Relaxed structures from a DFT study of the etch step HCl(g) → Cl (on 1 Hf) + H (on 1 O) (HCl splitting its H-Cl bond, starting over Hf and O) on hydroxylated monoclinic HfO2(-111), with 2.3 terminal OH, 2.3 bridging OH and 2.3 H2O per nm²

They can include metastable forms and reference structures, such as a clean host or a free molecule. Learned potentials proposed many of the starting structures, and made any amorphous part.

A slab (ClH25Hf36O84), relaxed in r2SCAN+rVV10 with the first 54 atoms held:
146
Lattice="11.8704 0 0 -4.9449 11.0328 0 0 0 25" pbc="T T F"
H 5.781 0.335 6.001
H 0.175 4.016 6.002
H 6.436 7.677 6
H 2.74 1.61 6.149
H 3.403 8.965 6.148
O 3.085 2.509 6.249
H 2.27 3.106 6.204
H 9.008 5.277 6.155
H 8.532 6.772 6.205
O 3.746 9.864 6.249
H 2.931 10.46 6.204
O -2.521 6.178 6.25
O 6.57 0.337 6.549
O 7.226 7.679 6.548
O 0.965 4.016 6.55
H 7.351 2.435 6.778
H 1.745 6.111 6.779
H -3.86 9.795 6.774
O 7.866 3.129 7.224
O 2.26 6.805 7.224
O -3.345 10.486 7.223
O 10.631 0.476 7.784
O 5.025 4.154 7.785
O -0.58 7.831 7.784
O 4.208 0.469 7.934
O -1.397 4.146 7.936
O 4.867 7.824 7.936
Hf 9.511 2.274 8.338
Hf 3.906 5.952 8.338
Hf -1.699 9.63 8.337
Hf 3.778 2.548 8.42
Hf -1.828 6.225 8.42
Hf 4.438 9.903 8.42
O 8.237 0.675 8.486
O 2.632 4.353 8.487
O -2.974 8.031 8.483
Hf 6.253 0.118 8.598
O 1.75 1.951 8.561
Hf 0.649 3.796 8.598
O 8.016 5.628 8.565
Hf 6.913 7.473 8.598
O 2.41 9.307 8.561
Hf 0.501 0.396 8.899
Hf 6.766 4.074 8.9
Hf 1.161 7.751 8.899
O 5.815 2.093 9.198
O 0.21 5.771 9.199
O 6.476 9.449 9.198
O -0.583 2.231 9.48
O 5.682 5.909 9.48
O 0.077 9.586 9.479
O 8.479 3.11 9.806
O 2.873 6.789 9.806
O -2.731 10.466 9.805
O 3.738 2.855 10.457
O -1.866 6.517 10.454
O 4.396 10.201 10.456
O 6.622 0.163 10.838
O 1.005 3.84 10.848
O 7.283 7.505 10.834
O 0.201 0.299 11.023
O 6.472 3.965 11.022
O 0.868 7.655 11.02
Hf 6.132 9.339 11.337
Hf 5.457 1.997 11.355
Hf -0.142 5.672 11.361
O 4.202 0.414 11.582
O -1.4 4.087 11.63
Hf 6 5.96 11.612
O 4.869 7.765 11.594
Hf 0.393 9.652 11.616
Hf -0.27 2.301 11.665
O 9.645 1.672 11.824
Hf 8.518 3.468 11.824
O 4.043 5.361 11.814
Hf 2.905 7.167 11.805
O -1.561 9.043 11.819
Hf -2.705 10.853 11.8
Hf 8.386 0.097 12.036
Hf 2.782 3.785 12.04
Hf -2.811 7.459 12.025
O 1.76 1.816 12.392
O 8.049 5.458 12.403
O 2.435 9.166 12.405
O 7.228 1.937 12.58
O 1.63 5.628 12.564
O -3.979 9.304 12.551
O 4.499 2.901 12.935
O -1.093 6.602 12.926
O 5.177 10.254 12.916
O 6.017 6.312 13.617
O 0.431 10.05 13.623
O -0.278 2.618 13.701
O 3.232 7.222 13.94
O -2.379 10.904 13.923
O 8.873 3.487 14.032
O -3.179 7.379 14.143
O 8.089 0.023 14.201
O 2.434 3.692 14.185
Hf 1.471 1.694 14.519
Hf 7.748 5.376 14.505
Hf 2.138 9.068 14.529
Hf 7.55 1.981 14.817
O 6.482 3.823 14.791
Hf 2.007 5.68 14.811
O 0.869 7.537 14.78
Hf -3.599 9.317 14.776
O 0.241 0.088 14.899
O 5.621 1.423 14.937
O 0.038 5.126 14.932
O 6.281 8.708 14.855
Hf 5.183 10.462 14.92
Hf 4.451 3.228 14.964
Hf -1.128 6.978 14.953
Hf 4.986 7.131 15.092
Hf -0.617 10.864 15.098
Hf -1.224 3.63 15.246
O 4.051 5.266 15.451
O -2.381 5.415 15.548
O -1.582 9.007 15.45
O 9.688 1.508 15.596
O 3.23 1.608 15.624
O 3.895 8.952 15.642
O 0.508 2.655 16.111
O 6.654 6.311 16.191
O 1.061 10.025 16.173
H 9.811 1.494 16.559
H 7.176 7.018 16.612
H 1.564 10.663 16.697
O 1.866 6.079 16.821
O -3.941 9.008 16.826
O 7.326 1.938 16.875
H 0.59 2.538 17.059
O 5.136 3.291 17.129
O -0.591 6.776 17.145
H 5.985 2.729 17.164
H 5.443 4.202 17.24
H 0.397 6.55 17.188
H 6.658 9.88 17.178
O 5.771 10.385 17.164
H 8.025 2.282 17.449
H 2.492 5.688 17.432
H -3.153 9.021 17.377
H -1.044 5.997 17.506
H 5.145 9.837 17.65
Cl 10.112 3.547 17.772

A slab (ClH25Hf36O84), relaxed in r2SCAN+rVV10 with the first 54 atoms held:
146
Lattice="11.8704 0 0 -4.9449 11.0328 0 0 0 25" pbc="T T F"
H 5.781 0.335 6.001
H 0.175 4.016 6.002
H 6.436 7.677 6
H 2.74 1.61 6.149
H 3.403 8.965 6.148
O 3.085 2.509 6.249
H 2.27 3.106 6.204
H 9.008 5.277 6.155
H 8.532 6.772 6.205
O 3.746 9.864 6.249
H 2.931 10.46 6.204
O -2.521 6.178 6.25
O 6.57 0.337 6.549
O 7.226 7.679 6.548
O 0.965 4.016 6.55
H 7.351 2.435 6.778
H 1.745 6.111 6.779
H -3.86 9.795 6.774
O 7.866 3.129 7.224
O 2.26 6.805 7.224
O -3.345 10.486 7.223
O 10.631 0.476 7.784
O 5.025 4.154 7.785
O -0.58 7.831 7.784
O 4.208 0.469 7.934
O -1.397 4.146 7.936
O 4.867 7.824 7.936
Hf 9.511 2.274 8.338
Hf 3.906 5.952 8.338
Hf -1.699 9.63 8.337
Hf 3.778 2.548 8.42
Hf -1.828 6.225 8.42
Hf 4.438 9.903 8.42
O 8.237 0.675 8.486
O 2.632 4.353 8.487
O -2.974 8.031 8.483
Hf 6.253 0.118 8.598
O 1.75 1.951 8.561
Hf 0.649 3.796 8.598
O 8.016 5.628 8.565
Hf 6.913 7.473 8.598
O 2.41 9.307 8.561
Hf 0.501 0.396 8.899
Hf 6.766 4.074 8.9
Hf 1.161 7.751 8.899
O 5.815 2.093 9.198
O 0.21 5.771 9.199
O 6.476 9.449 9.198
O -0.583 2.231 9.48
O 5.682 5.909 9.48
O 0.077 9.586 9.479
O 8.479 3.11 9.806
O 2.873 6.789 9.806
O -2.731 10.466 9.805
O 3.736 2.851 10.455
O -1.867 6.511 10.456
O 4.395 10.199 10.458
O 6.622 0.16 10.84
O 1.002 3.838 10.847
O 7.282 7.507 10.834
O 0.2 0.296 11.023
O 6.472 3.965 11.022
O 0.869 7.654 11.019
Hf 6.13 9.34 11.341
Hf 5.456 1.996 11.356
Hf -0.142 5.671 11.362
O 4.205 0.414 11.592
O -1.399 4.088 11.645
Hf 6.002 5.961 11.61
O 4.868 7.765 11.595
Hf 0.394 9.649 11.616
Hf -0.274 2.297 11.664
O 9.639 1.671 11.813
Hf 8.516 3.468 11.823
O 4.044 5.36 11.812
Hf 2.906 7.165 11.807
O -1.564 9.044 11.804
Hf -2.705 10.85 11.801
Hf 8.388 0.094 12.039
Hf 2.782 3.784 12.033
Hf -2.81 7.462 12.025
O 1.76 1.815 12.39
O 8.049 5.459 12.402
O 2.433 9.162 12.409
O 7.225 1.936 12.578
O 1.63 5.623 12.564
O -3.978 9.301 12.552
O 4.498 2.908 12.932
O -1.074 6.629 12.928
O 5.178 10.256 12.925
O 6.017 6.322 13.613
O 0.42 10.013 13.632
O -0.303 2.58 13.7
O 3.223 7.213 13.94
O -2.367 10.895 13.921
O 8.863 3.482 14.029
O -3.177 7.378 14.138
O 8.082 0.02 14.202
O 2.431 3.684 14.179
Hf 1.468 1.69 14.511
Hf 7.742 5.379 14.505
Hf 2.139 9.061 14.534
Hf 7.535 1.98 14.805
O 6.47 3.828 14.786
Hf 1.998 5.653 14.812
Hf -3.594 9.311 14.778
O 0.25 0.09 14.871
O 5.607 1.424 14.915
O 0.019 5.104 14.881
O 0.898 7.512 14.886
O 6.282 8.72 14.875
Hf 5.177 10.46 14.938
Hf 4.445 3.232 14.964
Hf -1.123 6.967 14.959
Hf 4.989 7.137 15.091
Hf -0.618 10.859 15.102
Hf -1.235 3.617 15.237
O 4.038 5.289 15.469
O -2.382 5.412 15.536
O -1.576 8.999 15.46
O 9.667 1.507 15.603
O 3.225 1.612 15.621
O 3.897 8.945 15.63
O 0.485 2.615 16.135
O 6.657 6.316 16.18
O 1.069 10.034 16.171
H 9.664 1.566 16.572
H 7.171 7.035 16.599
H 1.576 10.653 16.713
H 0.927 3.119 16.828
O -3.934 8.924 16.813
O 7.302 1.944 16.864
O 1.709 5.549 16.852
O 5.118 3.282 17.122
H 5.97 2.72 17.152
H 0.337 6.324 17.199
O -0.603 6.693 17.156
H 6.635 9.821 17.184
O 5.862 10.474 17.165
H 5.419 4.192 17.257
H 11.238 0.286 17.357
H 2.479 5.562 17.424
H -3.149 8.923 17.369
H 7.974 2.308 17.456
H -1.153 5.982 17.521
Cl 10.038 3.532 17.758

A slab (ClH25Hf36O84), relaxed in r2SCAN+rVV10 with the first 54 atoms held:
146
Lattice="11.8704 0 0 -4.9449 11.0328 0 0 0 25" pbc="T T F"
H 5.781 0.335 6.001
H 0.175 4.016 6.002
H 6.436 7.677 6
H 2.74 1.61 6.149
H 3.403 8.965 6.148
O 3.085 2.509 6.249
H 2.27 3.106 6.204
H 9.008 5.277 6.155
H 8.532 6.772 6.205
O 3.746 9.864 6.249
H 2.931 10.46 6.204
O -2.521 6.178 6.25
O 6.57 0.337 6.549
O 7.226 7.679 6.548
O 0.965 4.016 6.55
H 7.351 2.435 6.778
H 1.745 6.111 6.779
H -3.86 9.795 6.774
O 7.866 3.129 7.224
O 2.26 6.805 7.224
O -3.345 10.486 7.223
O 10.631 0.476 7.784
O 5.025 4.154 7.785
O -0.58 7.831 7.784
O 4.208 0.469 7.934
O -1.397 4.146 7.936
O 4.867 7.824 7.936
Hf 9.511 2.274 8.338
Hf 3.906 5.952 8.338
Hf -1.699 9.63 8.337
Hf 3.778 2.548 8.42
Hf -1.828 6.225 8.42
Hf 4.438 9.903 8.42
O 8.237 0.675 8.486
O 2.632 4.353 8.487
O -2.974 8.031 8.483
Hf 6.253 0.118 8.598
O 1.75 1.951 8.561
Hf 0.649 3.796 8.598
O 8.016 5.628 8.565
Hf 6.913 7.473 8.598
O 2.41 9.307 8.561
Hf 0.501 0.396 8.899
Hf 6.766 4.074 8.9
Hf 1.161 7.751 8.899
O 5.815 2.093 9.198
O 0.21 5.771 9.199
O 6.476 9.449 9.198
O -0.583 2.231 9.48
O 5.682 5.909 9.48
O 0.077 9.586 9.479
O 8.479 3.11 9.806
O 2.873 6.789 9.806
O -2.731 10.466 9.805
O 3.739 2.855 10.457
O -1.864 6.522 10.452
O 4.398 10.206 10.455
O 6.621 0.165 10.837
O 1.007 3.841 10.848
O 7.284 7.505 10.834
O 0.201 0.301 11.024
O 6.472 3.966 11.023
O 0.866 7.653 11.02
Hf 6.132 9.34 11.337
Hf 5.457 1.997 11.355
Hf -0.141 5.671 11.356
O 4.2 0.415 11.578
O -1.402 4.088 11.618
Hf 6.001 5.961 11.615
O 4.87 7.764 11.588
Hf 0.393 9.651 11.613
Hf -0.271 2.307 11.671
O 9.648 1.676 11.836
Hf 8.519 3.472 11.826
O 4.044 5.36 11.817
Hf 2.906 7.166 11.803
O -1.56 9.042 11.827
Hf -2.708 10.855 11.8
Hf 8.386 0.1 12.033
Hf 2.782 3.783 12.04
Hf -2.812 7.458 12.024
O 1.756 1.818 12.395
O 8.05 5.46 12.405
O 2.439 9.167 12.393
O 7.23 1.94 12.58
O 1.631 5.624 12.565
O -3.98 9.305 12.551
O 4.499 2.899 12.937
O -1.099 6.582 12.925
O 5.174 10.251 12.915
O 6.023 6.314 13.621
O 0.44 10.069 13.614
O -0.269 2.658 13.708
O 3.253 7.226 13.93
O -2.382 10.907 13.92
O 8.877 3.501 14.04
O -3.172 7.385 14.145
O 8.081 0.018 14.195
O 2.432 3.698 14.185
Hf 1.463 1.705 14.524
Hf 7.755 5.377 14.513
Hf 2.145 9.067 14.509
O 0.875 7.541 14.678
Hf 7.555 1.981 14.815
O 6.487 3.822 14.794
Hf 2.016 5.689 14.796
Hf -3.603 9.322 14.777
O 0.238 0.095 14.893
O 5.624 1.419 14.939
Hf -1.128 6.975 14.945
O 6.283 8.709 14.857
Hf 5.177 10.463 14.919
Hf 4.456 3.231 14.965
O 0.047 5.157 15.018
Hf 4.992 7.132 15.098
Hf -0.623 10.877 15.078
Hf -1.228 3.645 15.279
O 4.056 5.262 15.443
O -1.582 9.021 15.46
O 9.685 1.499 15.567
O 3.229 1.614 15.618
O -2.372 5.429 15.563
O 3.891 8.954 15.64
O 0.51 2.661 16.125
O 6.657 6.305 16.194
O 1.023 9.978 16.19
H 9.805 1.516 16.533
H 7.185 6.998 16.631
H 1.535 10.624 16.698
O 1.93 6.191 16.792
O -3.951 9.02 16.828
O 7.316 1.895 16.868
H 0.555 2.496 17.069
O 5.144 3.274 17.128
H 0.491 6.698 17.147
O -0.417 7.151 17.088
H 5.987 2.7 17.158
H -0.206 8.093 17.161
H 6.651 9.884 17.176
O 5.766 10.394 17.159
H 5.462 4.179 17.254
H 8.021 2.235 17.439
H 2.525 5.757 17.406
H -3.174 9.034 17.394
H 5.139 9.861 17.657
Cl 10.034 3.426 17.754
